Relaxed structures from a DFT study of an interstitial O2 molecule in amorphous InGaZnO4 of low density (5.53 g/cm³)

They can include metastable forms and reference structures, such as a clean host or a free molecule. Learned potentials proposed many of the starting structures, and made any amorphous part.

A periodic cell (Ga24In24O98Zn24, charge -2), relaxed in r2SCAN:
170
Lattice="13.0894 0 0 0 13.0894 0 0 0 13.0894" pbc="T T T"
O 7.938 9.592 0.037
In 1.164 0.203 0.074
Ga 4.104 0.799 0.129
O 9.664 4.18 0.066
O 9.793 6.794 0.224
Zn 3.703 4.092 0.252
In 9.727 10.801 0.31
O 11.633 11.992 0.277
In 12.999 10.276 0.498
O 4.761 2.444 0.642
O 1.825 3.569 0.676
Zn 11.432 7.551 0.893
O 4.321 10.373 0.857
O 12.988 6.143 0.952
Zn 5.85 11.585 0.968
O 5.285 7.842 1.085
Ga 6.511 2.137 1.287
O 1.457 8.877 1.343
O 3.004 0.015 1.428
O 10.445 1.84 1.38
O 11.178 9.488 1.41
Zn 2.641 10.985 1.39
Zn 7.192 8.676 1.522
O 0.139 1.12 1.602
In 8.897 5.361 1.673
O 6.273 0.228 1.797
O 7.171 3.98 1.768
O 9.265 12.076 1.922
O 4.197 5.171 1.979
O 7.511 6.852 2.01
O 0.864 11.453 1.994
In 11.207 0.001 2.126
Ga 1.077 2.624 2.086
Ga 5.732 6.3 2.211
O 6.611 10.403 2.407
Zn 4.708 9.202 2.463
Ga 11.068 2.908 2.741
O 12.768 3.701 2.681
Zn 4.053 3.382 2.957
O 6.709 4.611 3.043
In 12.907 5.752 3.025
O 11.436 7.316 3.128
Ga 8.068 11.363 3.096
O 5.694 2.238 3.228
O 10.089 4.411 3.153
Zn 1.659 8.64 3.247
O 2.434 2.345 3.276
Zn 2.763 0.455 3.354
O 3.148 9.905 3.359
In 11.181 9.576 3.52
Ga 5.875 0.373 3.558
Zn 3.337 6.082 3.67
O 1.55 6.741 3.713
O 4.927 7.336 3.702
O 9.085 9.951 3.712
Ga 0.397 11.451 3.732
O 11.681 11.666 3.651
O 11.233 1.409 3.847
O 0.312 9.659 4.383
O 7.31 12.525 4.403
O 4.365 12.896 4.402
Ga 6.531 3.311 4.556
O 1.689 12.357 4.638
O 8.262 2.577 4.675
O 3.746 4.414 4.675
Ga 11.033 6.872 4.927
O 7.486 7.8 5.006
In 3.551 10.955 5.079
O 12.447 5.689 5.195
Ga 5.698 8.145 5.206
In 9.462 4.085 5.276
Ga 8.812 9.012 5.264
O 9.491 6.079 5.427
O 10.648 8.618 5.421
O 5.38 9.938 5.412
O 6.379 4.836 5.574
Ga 11.248 1.293 5.676
O 6.04 1.964 5.834
Zn 1.239 6.375 5.822
In 7.866 0.911 5.95
Zn 2.655 3.431 5.973
O 11.042 3.107 6.078
Ga 4.641 5.387 6.105
O 3.129 6.631 6.122
Zn 6.723 11.041 6.208
Ga 0.733 9.642 6.253
O 9.797 0.411 6.425
O 2.648 1.626 6.412
In 7.619 6.256 6.53
O 2.547 9.679 6.487
In 4.53 0.821 6.574
O 8.27 10.069 6.621
O 12.742 1.083 6.688
O 5.564 7.02 6.724
O 0.307 7.926 6.727
In 1.373 13.034 6.67
O 3.424 12.146 6.911
O 1.292 4.561 6.95
O 13.063 11.163 6.984
In 12.394 4.161 7.137
O 6.442 12.709 7.098
O 4.12 4.22 7.421
O 8.637 4.508 7.506
Zn 3.802 7.587 7.645
O 11.603 5.894 8.039
O 8.529 7.357 8.027
Ga 12.243 7.61 8.056
Zn 8.896 9.24 8.261
In 3.328 10.655 8.327
Zn 9.544 0.183 8.372
In 11.552 11.121 8.443
Zn 2.502 4.693 8.51
O 11.08 8.969 8.534
O 4.678 9.104 8.501
O 8.019 1.403 8.592
Zn 12.763 1.236 8.731
O 1.355 0.192 8.849
Ga 6.506 0.355 8.834
O 4.92 1.324 8.77
In 9.671 5.878 8.835
O 9.421 11.254 8.77
O 12.232 3.067 9.009
Zn 8.057 3.349 8.992
Zn 4.867 3.361 9.007
O 11.276 0.071 9.177
O 2.82 6.556 9.225
O 1.673 9.993 9.348
O 3 3.245 9.705
O 0.04 7.513 9.732
O 6.448 4.082 9.797
In 2.947 1.19 9.881
Zn 1.893 8.234 9.927
Ga 5.795 8.721 9.915
O 7.625 9.094 10.023
O 6.556 12.044 9.995
O 3.522 12.067 9.991
O 9.623 4.221 10.216
O 5.351 7.002 10.4
O 12.247 10.875 10.427
Ga 11.225 3.246 10.534
In 1.155 11.69 10.489
Zn 13.083 5.825 10.555
In 8.361 11.033 10.576
O 10.246 6.891 10.66
In 11.601 8.806 10.687
Ga 6.204 5.443 11.003
Ga 3.482 6.315 10.998
Ga 5.002 11.665 11.015
O 5.207 9.861 11.244
O 0.165 0.372 11.311
In 11.252 12.887 11.37
O 10.557 1.869 11.54
O 12.135 4.535 11.531
O 9.925 9.641 11.509
O 1.635 5.749 11.706
O 7.801 6.063 11.66
O 2.938 7.999 11.721
Ga 9.676 5.449 11.829
In 8.572 8.048 11.824
O 4.544 5.081 11.886
O 9.295 12.288 11.868
O 2.79 1.038 11.955
O 12.668 8.459 12.433
O 1.496 11.252 12.523
O 5.279 12.66 12.492
Zn 4.404 8.874 12.726
Zn 0.439 4.521 12.911
O 7.697 1.985 13.033
Ga 9.441 2.332 12.994
In 1.328 7.408 13.038

A periodic cell (Ga24In24O98Zn24, charge -2), relaxed in HSE06:
170
Lattice="13.0894 0 0 0 13.0894 0 0 0 13.0894" pbc="T T T"
O 7.98 9.552 0.046
In 1.164 0.222 0.054
Ga 4.1 0.8 0.113
O 9.638 4.178 0.055
O 9.791 6.779 0.222
Zn 3.718 4.097 0.257
In 9.725 10.797 0.295
O 11.619 11.989 0.273
In 12.987 10.29 0.514
O 4.767 2.441 0.613
O 1.834 3.569 0.669
Zn 11.42 7.551 0.91
O 4.308 10.382 0.859
O 13.004 6.16 0.963
Zn 5.832 11.598 0.967
O 5.29 7.855 1.107
Ga 6.5 2.138 1.279
O 1.442 8.891 1.342
O 2.992 0.024 1.407
O 10.457 1.841 1.377
O 11.172 9.497 1.416
Zn 2.623 11 1.36
Zn 7.198 8.659 1.519
O 0.143 1.132 1.574
In 8.893 5.346 1.666
O 6.231 0.242 1.792
O 7.169 3.974 1.799
O 9.265 12.064 1.905
O 4.198 5.175 1.986
O 7.509 6.826 2.009
O 0.855 11.453 2.004
Ga 1.079 2.629 2.072
In 11.194 13.088 2.115
Ga 5.729 6.303 2.225
O 6.615 10.403 2.39
Zn 4.711 9.227 2.463
Ga 11.085 2.909 2.732
O 12.775 3.718 2.665
Zn 4.044 3.39 2.983
O 6.694 4.589 3.032
In 12.922 5.764 3.029
O 10.08 4.393 3.14
O 11.436 7.311 3.112
Ga 8.06 11.371 3.079
O 5.684 2.246 3.227
Zn 1.648 8.659 3.247
Zn 2.754 0.449 3.346
O 2.426 2.34 3.263
O 3.154 9.901 3.377
In 11.16 9.591 3.515
Ga 5.859 0.387 3.556
O 11.674 11.669 3.634
Zn 3.338 6.086 3.677
O 1.554 6.752 3.716
O 4.934 7.321 3.718
O 9.075 9.974 3.728
Ga 0.387 11.453 3.737
O 11.245 1.411 3.838
O 0.293 9.668 4.389
O 7.317 12.56 4.352
O 4.356 12.883 4.391
Ga 6.54 3.303 4.557
O 1.674 12.355 4.647
O 8.267 2.586 4.694
O 3.729 4.419 4.69
Ga 11.02 6.867 4.9
O 7.486 7.792 5.017
In 3.551 10.951 5.083
O 12.448 5.712 5.182
Ga 5.699 8.127 5.219
In 9.487 4.072 5.27
Ga 8.801 9.014 5.259
O 9.492 6.058 5.41
O 10.632 8.609 5.388
O 5.369 9.917 5.438
O 6.374 4.813 5.59
Ga 11.266 1.302 5.666
O 6.049 1.916 5.802
Zn 1.244 6.393 5.835
In 7.874 0.876 5.9
Zn 2.649 3.431 6.003
O 11.085 3.123 6.053
Ga 4.64 5.379 6.11
O 3.139 6.631 6.15
Ga 0.715 9.654 6.255
Zn 6.688 10.976 6.319
O 9.799 0.448 6.416
O 2.666 1.614 6.407
In 7.629 6.233 6.521
O 2.522 9.717 6.487
In 4.539 0.809 6.572
O 8.264 10.033 6.639
O 12.747 1.062 6.683
O 5.579 7 6.73
O 0.303 7.941 6.744
In 1.386 13.038 6.67
O 3.441 12.143 6.91
O 1.279 4.562 6.969
O 13.044 11.161 7
O 6.472 12.699 7.097
In 12.391 4.169 7.16
O 4.118 4.219 7.427
O 8.657 4.502 7.507
Zn 3.841 7.554 7.689
O 11.603 5.898 8.046
O 8.527 7.321 8.026
Ga 12.24 7.613 8.065
Zn 8.915 9.201 8.266
In 3.321 10.654 8.322
Zn 9.552 0.2 8.359
In 11.544 11.123 8.448
Zn 2.511 4.689 8.52
O 11.075 8.965 8.54
O 4.688 9.122 8.502
O 8.025 1.402 8.631
Zn 12.759 1.225 8.723
O 9.43 11.262 8.749
O 1.365 0.188 8.847
Ga 6.521 0.356 8.828
O 4.931 1.311 8.754
In 9.677 5.866 8.836
O 12.214 3.057 9.005
Zn 4.867 3.346 9.009
Zn 8.056 3.351 8.994
O 11.274 0.067 9.185
O 2.822 6.559 9.247
O 1.698 10.003 9.376
O 3.001 3.218 9.695
O 0.029 7.525 9.741
O 6.442 4.094 9.794
In 2.956 1.173 9.87
Ga 5.802 8.735 9.918
Zn 1.884 8.239 9.95
O 7.633 9.101 10.018
O 6.572 12.045 9.989
O 3.542 12.066 9.976
O 9.631 4.225 10.22
O 5.348 7.019 10.397
O 12.253 10.869 10.411
Ga 11.228 3.248 10.542
In 8.38 11.036 10.542
In 1.146 11.689 10.492
Zn 13.069 5.842 10.578
O 10.243 6.884 10.659
In 11.606 8.82 10.69
Ga 6.197 5.459 10.989
Ga 3.478 6.334 11.016
Ga 5.016 11.668 11.001
O 5.223 9.868 11.249
O 0.156 0.356 11.305
In 11.249 12.894 11.37
O 10.561 1.87 11.547
O 12.154 4.518 11.53
O 9.927 9.641 11.489
O 7.793 6.081 11.647
O 1.625 5.784 11.717
O 2.937 8.008 11.742
Ga 9.65 5.449 11.825
In 8.593 8.047 11.811
O 9.306 12.266 11.847
O 2.787 1.028 11.936
O 4.544 5.1 11.881
O 12.661 8.482 12.437
O 1.469 11.268 12.528
O 5.269 12.661 12.477
Zn 4.414 8.885 12.733
Zn 0.451 4.54 12.921
Ga 9.444 2.329 12.998
In 1.311 7.434 13.042
O 7.709 1.968 13.055
